Relaxed point defects in W26C27 (Amm2)

Each is one defect in a periodic cell, named by the atoms that it adds and removes. Nearby atoms may have rearranged, and its site needn't be the most stable one. Unless it was free, the lattice is the bulk crystal's, which may come from another functional.

One interstitial H atom (C54HW52), relaxed in r2SCAN with the lattice free:
107
Lattice="-5.6771 0 0 8.5156 -12.9989 7.5877 17.0312 -25.9978 30.3507" pbc="T T T"
C -4.256 -1.349 0.853
C -1.418 -1.348 0.854
W 0.002 -5.8 5.038
W 2.84 -5.8 5.038
C 1.421 -7.266 5.876
C 4.259 -7.266 5.875
W 2.839 -10.199 7.553
W 5.679 -10.199 7.553
W 0.001 -7.28 7.569
W 2.84 -7.28 7.569
C 4.259 -13.001 8.432
C 7.098 -13.001 8.416
C 4.259 -11.655 8.44
C 7.098 -11.656 8.441
C 1.421 -8.738 8.402
C 4.259 -8.737 8.403
W 2.84 -8.691 10.098
W 5.679 -8.691 10.098
W 5.678 -14.439 10.154
W 8.518 -14.439 10.154
W 2.841 -11.564 10.154
W 5.678 -11.564 10.154
C 7.098 -15.879 10.961
C 9.936 -15.88 10.962
C 4.259 -13.001 11.033
C 7.098 -13.001 11.031
C 1.421 -10.123 10.961
C 4.259 -10.123 10.962
W 5.679 -15.9 12.644
W 8.517 -15.9 12.644
W 5.679 -13.001 12.684
W 8.517 -13.001 12.684
C 7.098 -17.357 13.477
C 9.936 -17.357 13.477
C 4.259 -14.459 13.499
C 7.098 -14.46 13.499
W 8.517 -17.366 15.157
W 11.356 -17.366 15.157
W 5.678 -14.46 15.17
W 8.517 -14.46 15.17
C 7.098 -18.819 15.997
C 9.936 -18.819 15.997
C 7.098 -15.915 16.005
C 9.936 -15.915 16.004
W 8.517 -18.793 17.68
W 11.356 -18.793 17.68
W 5.678 -15.9 17.678
W 8.517 -15.9 17.678
C 9.936 -20.234 18.527
C 12.775 -20.233 18.528
C 7.098 -17.337 18.535
C 9.936 -17.336 18.534
W 11.356 -23.101 20.232
W 14.194 -23.101 20.232
W 8.517 -20.203 20.214
W 11.356 -20.203 20.214
C 12.775 -24.542 21.087
C 15.613 -24.542 21.087
C 9.936 -21.645 21.065
C 12.775 -21.645 21.065
C 7.098 -18.737 21.051
C 9.936 -18.737 21.051
W 8.517 -21.635 22.745
W 11.356 -21.635 22.745
W 11.356 -24.541 22.757
W 14.194 -24.541 22.757
C 12.775 -26 23.593
C 15.613 -26 23.595
C 9.936 -23.087 23.593
C 12.775 -23.087 23.592
W 11.357 -26 25.258
W 14.193 -26 25.258
W 11.356 -23.102 25.265
W 14.194 -23.102 25.265
C 12.775 -27.452 26.111
C 15.613 -27.452 26.115
C 12.775 -24.548 26.111
C 15.613 -24.548 26.115
W 14.194 -30.297 27.803
W 17.033 -30.297 27.803
W 14.205 -27.39 27.764
W 17.022 -27.39 27.764
W 11.345 -24.61 27.764
W 14.205 -24.61 27.764
H 12.775 -26 28.294
C 15.613 -28.794 28.658
C 18.452 -28.797 28.658
W 17.033 -31.721 30.332
W 19.871 -31.721 30.332
W 14.195 -28.802 30.317
W 17.032 -28.802 30.317
C 18.452 -33.181 31.173
C 21.291 -33.181 31.172
C 15.613 -30.263 31.165
C 18.452 -30.264 31.166
W 17.033 -33.208 32.856
W 19.871 -33.208 32.856
W 14.194 -30.311 32.861
W 17.033 -30.311 32.861
C 18.452 -34.664 33.71
C 21.291 -34.664 33.71
C 15.613 -31.767 33.703
C 18.452 -31.767 33.703
W 19.871 -34.703 35.391
W 22.71 -34.703 35.391
C 18.452 -36.205 36.246
C 21.291 -36.202 36.246
